Crystal record: Rb2PbCuBr6 (Fm-3m)

This crystal was modelled from Cs2PbCuBr6 (Fm-3m; itself a randomly generated crystal) by replacing Cs by Rb.

Method
Structure relaxed by r2SCAN in the program VASP. Relaxed separately: PBEsol (VASP) and the machine-learned potential PET-OMat-S.

Computing times, on virtual CPUs of a shared server
Method | k-points | One run
r2SCAN (VASP) | 5×5×5 | not given
r2SCAN (GPAW) | 5×5×5 | 9 min on 8 CPUs
PBEsol (VASP) | 5×5×5 | not given
r2SCAN+rVV10 (VASP) | 5×5×5 | not given
PET-OMat-S | n/a | under 1 s on 1 CPU
One run is the wall time to compute the 10-atom cell from scratch, at fixed geometry with those k-points, plus any analysis of its bands, orbitals and charges, which differs between methods.

A machine-learned potential finds that this structure, once disturbed, distorts and gains at least 14 meV per atom. The density of states is a broadened average over interpolated bands, and can be 20% or more from the value at the Fermi level itself. The orbitals' densities at the program's own Fermi level add up to more than the r2SCAN density of states. Two such values in three are over 10% too low, and some by half. The formation energy's elemental references include the Br2 molecule.

Structure
data_Rb2PbCuBr6
_symmetry_space_group_name_H-M 'Fm-3m'
_symmetry_Int_Tables_number 225
_cell_length_a 10.954
_cell_length_b 10.954
_cell_length_c 10.954
_cell_angle_alpha 90
_cell_angle_beta 90
_cell_angle_gamma 90
loop_
_atom_site_label
_atom_site_fract_x
_atom_site_fract_y
_atom_site_fract_z
Cu1 0 0 0
Br1 0 0 0.2358
Rb1 0.25 0.25 0.25
Pb1 0 0 0.5

Stability
At 0 K, PET-OMat-S finds it unstable, with imaginary vibration at the zone centre (down to 26i cm⁻¹).

Properties
Formation energy (eV/atom): r2SCAN gives −1.344, PBEsol gives −1.185, PET-OMat-S gives −1.189
Volume per atom (Å³): r2SCAN gives 32.86, PBEsol gives 31.76, PET-OMat-S gives 33.97
Bulk modulus (GPa): PET-OMat-S gives 25
Density of states at E_F (states/eV per atom): r2SCAN gives 0.21, PBEsol gives 0.20

It has no band gap in r2SCAN, and the states at the Fermi level are mainly Cu d and Br p.